Relaxed structures from a DFT study of Ag on Ta's site in Ta2O5 (C2/c)

They can include metastable forms and reference structures, such as a clean host or a free molecule. Learned potentials proposed many of the starting structures, and made any amorphous part.

A periodic cell (AgO120Ta47, charge +2, atomic moments summing to 1.8 μB), relaxed in r2SCAN:
168
Lattice="-12.8228 0 -0.0563 -3.7247 7.3006 -10.7666 -3.7247 -7.3006 -10.7666" pbc="T T T"
O -17.784 -0.43 -20.879
O -7.819 0.529 -20.621
Ag -18.597 1.103 -19.902
O -10.558 -0.346 -19.562
O -13.052 0.3 -19.052
O -15.953 -0.263 -18.706
O -12.072 -2.065 -18.192
O -18.395 0.32 -17.975
Ta -10.211 -1.2 -17.604
O -8.433 -0.476 -17.558
Ta -16.55 1.238 -17.539
Ta -13.026 1.261 -17.482
O -14.798 1.986 -17.501
Ta -6.681 -1.232 -17.37
O -11.229 0.366 -16.88
O -17.625 2.777 -16.872
O -17.647 -2.104 -16.84
O -13.768 -0.252 -16.412
O -7.357 -2.714 -16.282
O -7.325 2.147 -16.3
O -10.225 -2.149 -16.031
O -16.576 0.27 -15.97
O -10.218 2.731 -16.045
O -12.741 -2.734 -15.496
O -12.72 2.092 -15.512
O -6.313 -0.366 -15.424
Ta -10.925 -3.649 -14.906
Ta -17.3 -1.242 -14.909
Ta -10.871 1.235 -14.929
O -15.525 2.929 -14.853
Ta -17.297 3.627 -14.939
O -9.147 -4.362 -14.801
O -15.513 -1.941 -14.805
Ta -13.761 -1.158 -14.832
O -9.111 0.495 -14.831
Ta -13.741 3.624 -14.77
Ta -7.372 -3.682 -14.703
Ta -7.333 1.197 -14.722
O -11.908 -0.321 -14.191
O -11.919 4.529 -14.18
O -5.499 -2.799 -14.11
O -5.488 2.08 -14.143
O -14.412 0.312 -13.676
O -14.417 5.123 -13.652
O -8.006 -2.146 -13.613
O -8.01 2.701 -13.616
O -14.477 -4.619 -13.529
O -10.915 -2.653 -13.351
O -17.352 4.59 -13.37
O -17.35 -5.163 -13.338
O -17.309 -0.293 -13.327
O -10.892 2.177 -13.349
O -13.421 -2.006 -12.874
O -7.044 -4.529 -12.773
O -6.983 0.365 -12.772
O -13.404 2.785 -12.815
O -7.029 5.222 -12.802
Ta -11.491 -1.103 -12.264
Ta -11.615 -6.103 -12.215
O -9.859 -5.345 -12.153
Ta -5.17 -3.628 -12.209
Ta -5.142 1.253 -12.196
O -16.191 1.947 -12.158
Ta -11.576 3.676 -12.219
Ta -5.227 6.09 -12.221
Ta -8.096 -6.095 -12.13
Ta -14.307 -3.439 -12.116
O -9.749 -0.431 -12.114
Ta -14.417 1.239 -12.077
O -9.798 4.382 -12.14
Ta -14.447 6.068 -12.079
O -16.182 -3.066 -12.041
Ta -7.967 -1.183 -12.044
Ta -8.033 3.66 -12.044
O -6.169 -2.064 -11.463
O -12.575 0.371 -11.507
O -6.172 2.794 -11.46
O -12.594 5.218 -11.48
O -12.786 -4.587 -11.43
O -15.072 -0.301 -10.98
O -15.109 4.58 -10.959
O -8.695 -2.664 -10.931
O -8.694 2.172 -10.922
O -8.698 7.04 -10.945
O -16.275 -6.024 -10.763
O -11.638 -2.159 -10.742
O -11.576 2.711 -10.651
O -11.573 -7.023 -10.631
O -5.272 -4.552 -10.602
O -5.156 0.299 -10.611
O -5.183 5.169 -10.627
O -7.802 -5.188 -10.081
O -14.162 -2.858 -10.131
O -7.667 -0.328 -10.082
O -14.089 2.087 -10.123
O -7.678 4.527 -10.105
Ta -6.17 -5.975 -9.549
O -10.482 -4.319 -9.474
Ta -12.255 -3.614 -9.543
Ta -5.831 -1.19 -9.502
Ta -12.249 1.211 -9.532
Ta -5.835 3.633 -9.52
O -10.467 5.345 -9.458
Ta -12.255 6.067 -9.508
O -4.065 -1.928 -9.415
Ta -15.126 -1.207 -9.371
O -10.474 0.496 -9.448
O -4.056 2.946 -9.409
Ta -15.097 3.636 -9.374
Ta -8.714 6.047 -9.377
Ta -8.767 -3.511 -9.303
Ta -8.702 1.209 -9.348
O -6.861 -2.749 -8.775
O -13.276 -0.344 -8.816
O -6.856 2.102 -8.765
O -13.25 4.505 -8.782
O -13.095 -5.161 -8.684
O -2.939 -4.673 -8.235
O -9.41 -2.07 -8.232
O -2.964 0.287 -8.228
O -9.37 2.711 -8.23
O -2.916 5.17 -8.217
O -5.862 -5.145 -7.952
O -12.222 -2.637 -7.99
O -12.251 2.154 -7.952
O -5.84 -0.255 -7.917
O -5.837 4.606 -7.949
O -14.75 -2.103 -7.458
O -8.334 -4.464 -7.432
O -8.356 0.374 -7.389
O -14.767 2.787 -7.43
Ta -6.496 -3.575 -6.832
O -4.691 -2.96 -6.786
Ta -12.94 -1.178 -6.847
Ta -6.517 1.255 -6.813
Ta -12.914 3.664 -6.838
O -11.147 4.387 -6.752
Ta -2.917 -3.679 -6.661
O -11.164 -0.445 -6.733
O -4.74 1.962 -6.723
Ta -9.367 3.691 -6.67
Ta -9.402 -1.122 -6.606
Ta -2.971 1.254 -6.644
O -7.518 -2.059 -6.087
O -13.958 0.356 -6.12
O -7.537 2.802 -6.074
O -10.024 -2.684 -5.563
O -3.637 -0.283 -5.567
O -10.05 2.215 -5.51
O -12.93 -2.153 -5.286
O -12.934 2.698 -5.265
O -6.528 0.295 -5.237
O -2.613 -2.803 -4.734
O -9.04 -0.315 -4.71
O -2.631 2.084 -4.695
Ta -13.609 1.199 -4.166
O -5.416 -1.95 -4.076
Ta -7.176 -1.228 -4.142
O -11.832 0.503 -4.075
Ta -3.626 -1.262 -4.012
Ta -10.07 1.235 -3.952
O -1.83 -0.351 -3.407
O -8.232 2.13 -3.371
O -4.362 0.263 -2.917
O -7.212 -0.27 -2.554
O -9.723 0.343 -2.026
O -12.506 -0.555 -1.486
O -2.51 0.372 -0.732

A periodic cell (AgO120Ta47, charge +4), relaxed in r2SCAN:
168
Lattice="-12.8228 0 -0.0563 -3.7247 7.3006 -10.7666 -3.7247 -7.3006 -10.7666" pbc="T T T"
O -17.792 -0.339 -20.918
O -10.574 -0.387 -19.512
O -13.05 0.29 -19.038
O -16.005 -0.245 -18.712
O -12.09 -2.075 -18.182
O -18.463 0.361 -17.948
O -8.465 -0.48 -17.568
Ta -16.554 1.29 -17.598
Ta -10.231 -1.24 -17.547
Ta -13.029 1.262 -17.472
O -14.806 2.005 -17.545
Ta -6.706 -1.219 -17.378
O -17.651 -2.077 -16.852
O -11.244 0.351 -16.867
O -17.638 2.796 -16.882
O -13.784 -0.237 -16.407
O -7.38 -2.702 -16.276
O -7.337 2.179 -16.298
O -10.211 2.723 -16.055
O -10.208 -2.161 -15.972
O -16.544 0.34 -15.994
O -12.741 -2.736 -15.492
O -6.314 -0.33 -15.459
O -12.723 2.101 -15.515
Ta -17.247 -1.141 -14.996
Ta -10.969 -3.658 -14.885
Ta -10.877 1.248 -14.927
O -15.527 2.934 -14.858
Ta -17.291 3.64 -14.938
O -9.183 -4.401 -14.808
O -15.511 -1.928 -14.831
Ta -13.757 -1.147 -14.828
O -9.116 0.499 -14.832
Ta -13.746 3.642 -14.762
Ta -7.445 -3.711 -14.734
Ta -7.355 1.23 -14.721
O -5.464 -2.76 -14.173
O -11.905 -0.323 -14.181
O -11.923 4.542 -14.174
O -5.497 2.096 -14.145
O -14.412 0.312 -13.676
O -14.432 5.136 -13.652
O -7.971 -2.182 -13.595
O -8.017 2.712 -13.609
O -14.477 -4.626 -13.532
O -17.335 -5.147 -13.36
O -17.312 -0.278 -13.363
O -17.331 4.602 -13.362
O -10.929 -2.673 -13.325
O -10.895 2.191 -13.348
O -13.42 -2.01 -12.872
O -6.984 -4.515 -12.768
O -6.981 0.343 -12.784
O -13.407 2.794 -12.814
O -7.017 5.23 -12.782
Ta -5.169 -3.5 -12.449
Ta -11.5 -1.096 -12.269
Ta -11.588 -6.101 -12.215
Ta -5.151 1.254 -12.199
O -16.198 1.948 -12.163
Ta -11.582 3.689 -12.217
Ta -5.191 6.091 -12.207
Ta -8.057 -6.08 -12.082
O -9.823 -5.345 -12.127
Ta -14.308 -3.445 -12.122
O -16.199 -3.042 -12.088
O -9.744 -0.443 -12.131
Ta -14.424 1.247 -12.079
O -9.801 4.394 -12.127
Ta -14.461 6.095 -12.079
Ta -7.981 -1.189 -12.034
Ta -8.037 3.674 -12.032
O -12.573 0.371 -11.509
O -6.176 2.79 -11.452
O -12.609 5.232 -11.472
O -12.774 -4.579 -11.44
O -6.144 -2.141 -11.432
O -15.072 -0.294 -10.984
O -15.116 4.609 -10.95
O -8.688 -2.68 -10.932
O -8.688 2.171 -10.924
O -8.66 7.07 -10.893
O -3.822 -5.533 -10.829
O -11.637 -2.151 -10.727
O -11.58 2.716 -10.653
O -11.56 -7.01 -10.625
O -4.913 -4.685 -10.624
O -5.156 0.274 -10.632
O -5.186 5.173 -10.607
O -7.628 -5.148 -10.086
O -14.166 -2.86 -10.144
O -7.659 -0.343 -10.1
O -14.091 2.094 -10.131
O -7.692 4.529 -10.091
O -3.982 -6.563 -9.883
Ta -12.233 -3.603 -9.576
Ta -6.128 -6.127 -9.463
O -10.472 -4.335 -9.476
Ta -5.817 -1.191 -9.489
O -10.471 0.494 -9.457
Ta -12.242 1.216 -9.538
Ta -5.843 3.638 -9.504
O -10.514 5.348 -9.464
Ta -12.301 6.091 -9.526
O -4.056 -1.935 -9.416
Ta -15.12 -1.206 -9.379
Ta -8.698 1.205 -9.353
O -4.065 2.949 -9.406
Ta -15.104 3.632 -9.383
Ta -8.766 6.019 -9.354
Ta -8.744 -3.531 -9.304
Ag -14.911 -6.091 -9.193
O -6.842 -2.758 -8.772
O -13.27 -0.342 -8.819
O -6.86 2.097 -8.766
O -13.28 4.53 -8.787
O -13.18 -5.172 -8.725
O -2.962 -4.589 -8.261
O -9.387 -2.09 -8.239
O -2.966 0.285 -8.23
O -9.378 2.702 -8.235
O -2.936 5.175 -8.218
O -5.826 -5.143 -7.964
O -12.238 -2.661 -8.001
O -12.26 2.172 -7.964
O -5.829 -0.247 -7.916
O -5.856 4.588 -7.92
O -14.747 -2.083 -7.454
O -8.312 -4.484 -7.442
O -8.35 0.366 -7.398
O -14.774 2.794 -7.432
Ta -12.938 -1.176 -6.86
Ta -6.496 -3.566 -6.833
O -4.697 -2.928 -6.781
O -11.158 -0.452 -6.755
Ta -6.52 1.263 -6.811
Ta -12.926 3.672 -6.842
O -11.157 4.389 -6.757
Ta -2.926 -3.641 -6.652
O -4.742 1.969 -6.72
Ta -9.39 3.668 -6.667
Ta -9.398 -1.131 -6.616
Ta -2.979 1.253 -6.649
O -7.512 -2.063 -6.085
O -13.955 0.357 -6.119
O -7.546 2.801 -6.07
O -10.02 -2.682 -5.567
O -3.635 -0.264 -5.543
O -10.055 2.206 -5.506
O -12.925 -2.154 -5.296
O -12.941 2.704 -5.271
O -6.528 0.294 -5.239
O -2.606 -2.78 -4.727
O -9.036 -0.318 -4.718
O -2.637 2.097 -4.691
Ta -13.606 1.192 -4.183
O -5.409 -1.938 -4.059
Ta -7.171 -1.22 -4.138
O -11.836 0.49 -4.075
Ta -3.623 -1.246 -3.988
Ta -10.073 1.213 -3.949
O -1.819 -0.341 -3.384
O -8.238 2.116 -3.363
O -4.331 0.277 -2.869
O -7.19 -0.262 -2.548
O -9.704 0.344 -2.034
O -12.507 -0.5 -1.443
O -2.457 0.39 -0.681

A periodic cell (AgO120Ta47, charge -3, atomic moments summing to 1 μB), relaxed in r2SCAN:
168
Lattice="-12.8228 0 -0.0563 -3.7247 7.3006 -10.7666 -3.7247 -7.3006 -10.7666" pbc="T T T"
O -8.057 0.196 -20.218
O -10.673 -0.35 -19.51
O -13.159 0.253 -18.991
O -15.992 -0.283 -18.726
O -12.093 -2.101 -18.178
O -18.475 0.337 -18.062
Ta -10.249 -1.178 -17.623
Ta -16.666 1.247 -17.635
O -8.473 -0.497 -17.48
Ta -6.689 -1.181 -17.422
Ta -13.107 1.224 -17.417
O -14.866 1.922 -17.436
O -17.663 -2.099 -16.879
O -11.248 0.351 -16.858
O -17.667 2.798 -16.859
O -7.343 -2.704 -16.297
O -13.734 -0.29 -16.297
O -7.346 2.166 -16.287
O -10.259 -2.171 -16.054
O -16.644 0.27 -16.021
O -10.239 2.705 -16.014
O -12.75 -2.805 -15.503
O -12.743 2.088 -15.48
O -6.351 -0.36 -15.44
Ta -17.308 -1.216 -14.95
Ta -10.89 -3.666 -14.923
Ta -10.91 1.202 -14.914
Ta -17.337 3.651 -14.931
O -9.117 -4.373 -14.835
O -15.544 -1.956 -14.85
O -9.127 0.495 -14.824
O -15.555 2.939 -14.824
Ta -7.338 -3.656 -14.724
Ta -13.762 -1.273 -14.721
Ta -7.355 1.197 -14.729
Ta -13.781 3.641 -14.741
O -11.923 -0.339 -14.199
O -11.901 4.497 -14.183
O -5.517 -2.78 -14.146
O -5.509 2.088 -14.136
O -14.391 -4.549 -13.714
O -8.028 -2.162 -13.613
O -14.45 0.265 -13.637
O -8.017 2.704 -13.603
O -14.39 5.125 -13.631
O -17.325 -5.124 -13.382
O -10.879 -2.704 -13.358
O -17.324 -0.276 -13.358
O -17.335 4.614 -13.359
O -10.897 2.145 -13.333
O -7.018 -4.519 -12.786
O -13.38 -2.061 -12.831
O -7.011 0.35 -12.772
O -13.411 2.762 -12.807
O -7.016 5.222 -12.771
Ta -11.588 -6.068 -12.228
O -9.822 -5.345 -12.172
Ta -5.162 -3.618 -12.19
O -16.236 -2.877 -12.177
Ta -11.621 -1.219 -12.241
O -9.811 -0.483 -12.174
Ta -5.171 1.226 -12.203
O -16.217 1.934 -12.155
Ta -11.568 3.66 -12.229
Ta -5.17 6.125 -12.182
Ta -14.436 1.229 -12.072
O -9.792 4.37 -12.14
Ta -8.048 -6.047 -12.043
Ta -14.514 -3.758 -12.004
Ta -8.062 -1.19 -12.044
Ta -8.018 3.675 -12.036
Ta -14.438 6.131 -12.04
O -12.572 -4.517 -11.472
O -6.184 -2.081 -11.455
O -12.6 0.359 -11.49
O -6.191 2.77 -11.46
O -12.564 5.178 -11.528
O -15.172 -5.198 -11.157
O -15.125 4.557 -10.991
O -8.695 -2.672 -10.917
O -15.097 -0.27 -10.941
O -8.698 2.163 -10.924
O -8.722 7.036 -10.934
O -11.544 -7.029 -10.661
O -11.543 -2.118 -10.659
O -11.569 2.696 -10.652
O -5.182 5.098 -10.656
O -5.171 -4.607 -10.639
O -5.168 0.275 -10.624
O -13.997 6.805 -10.22
O -7.759 -5.194 -10.144
O -14.09 -2.793 -10.13
O -7.679 -0.337 -10.098
O -14.089 2.088 -10.12
O -7.687 4.52 -10.095
Ta -5.808 -6.148 -9.536
O -10.455 -4.347 -9.463
Ta -12.243 -3.66 -9.537
Ta -5.843 -1.241 -9.524
Ta -12.249 1.201 -9.548
Ta -5.845 3.629 -9.516
O -10.482 5.339 -9.473
Ta -12.278 6.08 -9.545
Ta -8.688 -3.676 -9.354
O -4.061 -1.93 -9.423
Ta -15.1 -1.25 -9.376
O -10.473 0.488 -9.447
Ta -8.701 1.197 -9.355
O -4.067 2.925 -9.414
Ta -15.112 3.64 -9.4
Ta -8.729 6.077 -9.358
Ag -15.097 -6.175 -9.345
O -6.848 -2.775 -8.775
O -13.274 -0.329 -8.808
O -6.857 2.085 -8.78
O -13.264 4.494 -8.806
O -13.032 -5.117 -8.652
O -9.366 2.704 -8.253
O -3.013 -4.496 -8.24
O -9.361 -2.144 -8.236
O -2.959 0.266 -8.215
O -2.936 5.134 -8.22
O -12.206 -2.617 -7.992
O -5.841 -0.267 -7.956
O -12.249 2.155 -7.97
O -5.84 4.606 -7.957
O -5.833 -5.142 -7.92
O -8.372 -4.529 -7.419
O -14.74 -2.063 -7.438
O -8.344 0.353 -7.413
O -14.762 2.772 -7.439
Ta -6.473 -3.674 -6.851
Ta -12.894 -1.192 -6.856
Ta -12.931 3.67 -6.864
Ta -6.508 1.228 -6.83
O -11.149 4.367 -6.769
Ta -2.948 -3.645 -6.686
O -4.741 -2.904 -6.704
Ta -9.349 -1.207 -6.659
O -11.127 -0.47 -6.734
O -4.731 1.939 -6.743
Ta -9.373 3.664 -6.675
Ta -2.954 1.229 -6.645
O -7.533 -2.091 -6.092
O -13.938 0.357 -6.119
O -7.523 2.772 -6.107
O -10.049 -2.704 -5.554
O -10.03 2.138 -5.597
O -3.624 -0.268 -5.53
O -12.914 -2.153 -5.28
O -6.498 0.264 -5.265
O -12.922 2.701 -5.295
O -2.604 -2.759 -4.651
O -9.009 -0.343 -4.719
O -2.611 2.088 -4.701
Ta -7.195 -1.248 -4.153
Ta -13.595 1.199 -4.174
O -11.816 0.502 -4.074
O -5.408 -1.94 -4.045
Ta -3.638 -1.233 -3.954
Ta -10.044 1.234 -3.985
O -1.789 -0.337 -3.368
O -8.179 2.083 -3.424
O -4.306 0.274 -2.85
O -7.192 -0.279 -2.583
O -9.691 0.357 -2.06
O -12.49 -0.496 -1.427
O -2.508 0.346 -0.717

A periodic cell (AgO120Ta47, charge -1, atomic moments summing to 0.9 μB), relaxed in r2SCAN:
168
Lattice="-12.8228 0 -0.0563 -3.7247 7.3006 -10.7666 -3.7247 -7.3006 -10.7666" pbc="T T T"
O -17.778 -0.411 -20.934
O -7.866 0.353 -20.207
O -10.595 -0.352 -19.535
O -13.1 0.261 -18.993
O -15.981 -0.271 -18.729
O -12.078 -2.096 -18.177
O -18.488 0.367 -18.178
Ta -10.243 -1.201 -17.606
Ta -16.613 1.257 -17.62
O -8.467 -0.499 -17.494
O -14.843 1.946 -17.484
Ta -6.696 -1.206 -17.424
Ta -13.072 1.222 -17.42
O -17.668 -2.086 -16.897
O -17.656 2.784 -16.88
O -11.245 0.342 -16.847
O -7.35 -2.705 -16.301
O -13.748 -0.281 -16.297
O -7.345 2.161 -16.301
O -16.654 0.263 -16.057
O -10.243 -2.174 -16.037
O -10.231 2.696 -16.016
O -12.747 -2.796 -15.493
O -6.338 -0.347 -15.478
O -12.74 2.087 -15.477
Ta -10.903 -3.676 -14.914
O -15.548 -1.954 -14.854
Ta -17.318 -1.237 -14.949
Ta -10.906 1.198 -14.898
Ta -17.32 3.635 -14.939
O -9.125 -4.38 -14.828
O -9.127 0.491 -14.815
O -15.545 2.927 -14.839
Ta -7.35 -3.671 -14.727
Ta -13.769 -1.267 -14.73
Ta -7.352 1.198 -14.734
Ta -13.77 3.641 -14.741
O -5.515 -2.78 -14.153
O -11.927 -0.353 -14.172
O -11.916 4.513 -14.169
O -5.512 2.085 -14.147
O -14.427 -4.613 -13.63
O -8.024 -2.167 -13.616
O -14.438 0.251 -13.629
O -8.021 2.7 -13.611
O -14.416 5.131 -13.621
O -17.323 -5.133 -13.379
O -17.323 -0.273 -13.377
O -17.331 4.599 -13.37
O -10.899 -2.711 -13.347
O -10.905 2.159 -13.329
O -7.009 -4.521 -12.79
O -13.421 -2.123 -12.794
O -7.008 0.342 -12.784
O -13.416 2.771 -12.802
O -7.011 5.211 -12.784
Ta -11.572 -6.073 -12.223
Ta -5.162 -3.631 -12.195
O -16.215 -2.927 -12.157
Ta -11.601 -1.215 -12.238
O -9.812 -0.502 -12.15
Ta -5.167 1.229 -12.205
O -16.213 1.932 -12.162
Ta -11.58 3.673 -12.22
Ta -5.173 6.107 -12.195
O -9.801 -5.357 -12.148
Ta -14.435 1.228 -12.069
O -9.8 4.372 -12.132
Ta -8.024 -6.06 -12.038
Ta -14.469 -3.731 -11.991
Ta -8.038 -1.2 -12.046
Ta -8.025 3.669 -12.042
Ta -14.452 6.132 -12.049
O -12.566 -4.528 -11.463
O -6.182 -2.087 -11.463
O -12.596 0.345 -11.488
O -6.185 2.773 -11.464
O -12.592 5.207 -11.488
O -15.144 -5.218 -11.025
O -15.115 4.584 -10.97
O -8.688 -2.696 -10.925
O -15.097 -0.276 -10.947
O -8.694 2.16 -10.927
O -8.699 7.031 -10.93
O -11.551 -7.035 -10.657
O -11.578 2.7 -10.653
O -5.168 -4.602 -10.633
O -11.554 -2.138 -10.65
O -5.166 0.267 -10.634
O -5.173 5.121 -10.64
O -7.696 -5.209 -10.119
O -14.082 -2.798 -10.11
O -7.677 -0.347 -10.099
O -14.09 2.082 -10.124
O -7.681 4.518 -10.096
Ta -5.773 -6.134 -9.52
Ta -12.213 -3.649 -9.54
Ta -5.835 -1.24 -9.52
Ta -12.245 1.194 -9.545
Ta -5.838 3.627 -9.517
O -10.475 5.361 -9.453
Ta -12.262 6.078 -9.539
O -10.446 -4.367 -9.447
Ta -8.668 -3.681 -9.361
O -4.057 -1.939 -9.422
Ta -15.1 -1.246 -9.38
O -10.471 0.488 -9.449
Ta -8.695 1.194 -9.358
O -4.061 2.922 -9.424
Ta -15.105 3.631 -9.399
Ta -8.701 6.07 -9.36
Ag -15.012 -6.112 -9.288
O -6.839 -2.782 -8.775
O -13.265 -0.344 -8.804
O -6.855 2.083 -8.78
O -13.267 4.511 -8.806
O -13.113 -5.16 -8.721
O -2.981 -4.556 -8.256
O -9.35 -2.166 -8.237
O -2.951 0.262 -8.214
O -9.366 2.697 -8.244
O -2.956 5.131 -8.221
O -12.215 -2.665 -7.972
O -5.837 -0.268 -7.953
O -12.252 2.16 -7.974
O -5.826 -5.139 -7.938
O -5.837 4.593 -7.949
O -8.343 -4.532 -7.407
O -14.744 -2.085 -7.438
O -8.344 0.345 -7.413
O -14.763 2.777 -7.443
Ta -12.904 -1.195 -6.853
Ta -12.924 3.669 -6.865
Ta -6.487 -3.659 -6.834
O -11.13 -0.484 -6.753
Ta -6.508 1.23 -6.831
O -11.147 4.37 -6.768
Ta -2.944 -3.647 -6.671
O -4.721 -2.928 -6.735
Ta -9.354 -1.207 -6.669
O -4.731 1.939 -6.743
Ta -9.372 3.663 -6.673
Ta -2.954 1.233 -6.649
O -7.518 -2.097 -6.091
O -13.937 0.351 -6.121
O -7.526 2.774 -6.097
O -10.034 2.159 -5.561
O -10.035 -2.703 -5.549
O -3.625 -0.269 -5.533
O -12.918 -2.159 -5.282
O -6.505 0.263 -5.264
O -12.928 2.702 -5.293
O -2.61 -2.782 -4.705
O -9.013 -0.347 -4.723
O -2.612 2.085 -4.703
Ta -13.593 1.196 -4.176
O -5.402 -1.946 -4.055
Ta -7.183 -1.244 -4.148
O -11.816 0.493 -4.084
Ta -3.63 -1.237 -3.964
Ta -10.04 1.204 -3.982
O -1.788 -0.348 -3.383
O -8.193 2.084 -3.41
O -4.294 0.265 -2.845
O -7.174 -0.275 -2.581
O -9.681 0.341 -2.052
O -12.497 -0.491 -1.43
O -2.472 0.343 -0.703

A periodic cell (AgO120Ta47, charge +1, atomic moments summing to 0.8 μB), relaxed in r2SCAN:
168
Lattice="-12.8228 0 -0.0563 -3.7247 7.3006 -10.7666 -3.7247 -7.3006 -10.7666" pbc="T T T"
O -17.822 -0.393 -20.896
O -7.745 0.412 -20.185
O -10.56 -0.351 -19.552
O -13.072 0.284 -19.021
O -15.997 -0.261 -18.726
O -12.082 -2.084 -18.181
O -18.508 0.392 -18.154
Ta -10.246 -1.205 -17.6
Ta -16.598 1.252 -17.595
O -8.473 -0.497 -17.498
Ta -13.062 1.251 -17.454
O -14.844 1.973 -17.538
Ta -6.716 -1.239 -17.406
O -17.671 -2.083 -16.895
O -11.256 0.351 -16.862
O -17.659 2.784 -16.898
O -13.776 -0.256 -16.36
O -7.367 -2.72 -16.299
O -7.352 2.163 -16.31
O -10.243 -2.166 -16.027
O -16.644 0.27 -16.047
O -10.231 2.711 -16.037
O -12.753 -2.766 -15.497
O -6.335 -0.343 -15.487
O -12.744 2.096 -15.499
Ta -10.915 -3.669 -14.917
O -15.541 -1.936 -14.851
Ta -17.326 -1.247 -14.94
Ta -10.903 1.222 -14.915
O -15.545 2.925 -14.857
Ta -17.317 3.634 -14.945
O -9.138 -4.377 -14.813
Ta -13.771 -1.209 -14.797
O -9.133 0.5 -14.823
Ta -13.771 3.642 -14.753
Ta -7.362 -3.686 -14.718
Ta -7.356 1.204 -14.737
O -11.922 -0.339 -14.18
O -5.513 2.087 -14.157
O -11.928 4.527 -14.173
O -5.511 -2.788 -14.148
O -14.429 0.276 -13.655
O -14.44 -4.606 -13.608
O -8.017 -2.166 -13.618
O -8.023 2.703 -13.618
O -14.435 5.134 -13.632
O -17.323 -5.142 -13.378
O -17.323 -0.275 -13.377
O -17.333 4.595 -13.38
O -10.919 -2.692 -13.348
O -10.913 2.176 -13.342
O -7.004 -4.522 -12.78
O -13.423 -2.061 -12.834
O -7.002 0.344 -12.794
O -13.42 2.782 -12.809
O -7.015 5.209 -12.791
Ta -11.543 -1.158 -12.26
Ta -11.57 -6.108 -12.241
Ta -5.174 -3.652 -12.197
Ta -5.167 1.24 -12.207
O -16.211 1.938 -12.171
Ta -11.589 3.683 -12.22
Ta -5.186 6.096 -12.204
O -9.81 -5.359 -12.134
Ta -14.387 -3.544 -12.094
O -16.203 -2.971 -12.127
O -9.783 -0.475 -12.137
Ta -14.435 1.238 -12.08
O -9.807 4.376 -12.134
Ta -14.472 6.119 -12.066
Ta -8.029 -6.069 -12.028
Ta -8.005 -1.199 -12.048
Ta -8.033 3.666 -12.046
O -12.699 -4.579 -11.462
O -6.178 -2.097 -11.465
O -12.587 0.349 -11.503
O -6.185 2.778 -11.466
O -12.608 5.225 -11.474
O -15.13 -5.32 -11.067
O -15.093 -0.281 -10.968
O -15.115 4.591 -10.966
O -8.692 -2.699 -10.94
O -8.696 2.164 -10.93
O -8.695 7.031 -10.93
O -11.577 -7.029 -10.653
O -11.601 -2.174 -10.7
O -11.585 2.706 -10.659
O -5.116 -4.624 -10.63
O -5.169 0.27 -10.64
O -5.174 5.133 -10.633
O -7.652 -5.206 -10.106
O -14.12 -2.816 -10.136
O -7.676 -0.346 -10.104
O -14.093 2.081 -10.132
O -7.682 4.521 -10.101
Ta -12.234 -3.641 -9.57
Ta -5.756 -6.133 -9.51
O -10.47 -4.368 -9.476
Ta -5.838 -1.224 -9.516
O -10.474 0.49 -9.46
Ta -12.248 1.201 -9.546
Ta -5.839 3.628 -9.517
Ta -12.261 6.074 -9.532
Ta -8.679 -3.675 -9.376
O -4.064 -1.936 -9.427
Ta -15.116 -1.23 -9.386
Ta -8.697 1.198 -9.361
O -4.062 2.925 -9.422
Ta -15.105 3.625 -9.399
O -10.476 5.373 -9.446
Ta -8.696 6.063 -9.36
Ag -15.014 -6.104 -9.234
O -13.24 -5.211 -8.773
O -6.85 -2.777 -8.787
O -13.267 -0.352 -8.819
O -6.859 2.087 -8.778
O -13.269 4.514 -8.806
O -3.01 -4.562 -8.276
O -9.36 -2.171 -8.252
O -2.958 0.269 -8.224
O -9.371 2.698 -8.243
O -2.957 5.133 -8.221
O -5.828 -5.134 -7.954
O -12.252 -2.702 -7.99
O -12.257 2.159 -7.974
O -5.84 -0.266 -7.944
O -5.847 4.595 -7.947
O -14.758 -2.09 -7.451
O -8.334 -4.512 -7.425
O -8.352 0.345 -7.416
O -14.768 2.778 -7.444
Ta -12.925 -1.192 -6.863
Ta -12.926 3.667 -6.864
Ta -6.494 -3.63 -6.847
O -4.716 -2.924 -6.755
O -11.146 -0.496 -6.779
Ta -6.517 1.237 -6.831
O -11.151 4.376 -6.77
Ta -2.946 -3.639 -6.652
Ta -9.369 -1.204 -6.686
Ta -2.965 1.239 -6.652
O -4.739 1.943 -6.739
Ta -9.376 3.668 -6.678
O -7.522 -2.087 -6.096
O -13.943 0.345 -6.129
O -7.535 2.781 -6.089
O -10.036 -2.697 -5.559
O -3.633 -0.266 -5.536
O -10.044 2.179 -5.545
O -12.925 -2.165 -5.3
O -6.518 0.274 -5.259
O -12.936 2.702 -5.293
O -2.619 -2.784 -4.728
O -9.025 -0.34 -4.733
O -2.619 2.083 -4.702
Ta -7.186 -1.244 -4.165
Ta -13.595 1.192 -4.181
O -5.411 -1.94 -4.062
O -11.819 0.493 -4.089
Ta -3.634 -1.228 -3.967
Ta -10.044 1.194 -3.986
O -1.796 -0.35 -3.391
O -8.206 2.095 -3.396
O -4.297 0.269 -2.839
O -7.187 -0.282 -2.576
O -9.701 0.34 -2.052
O -12.513 -0.494 -1.433
O -2.458 0.347 -0.69
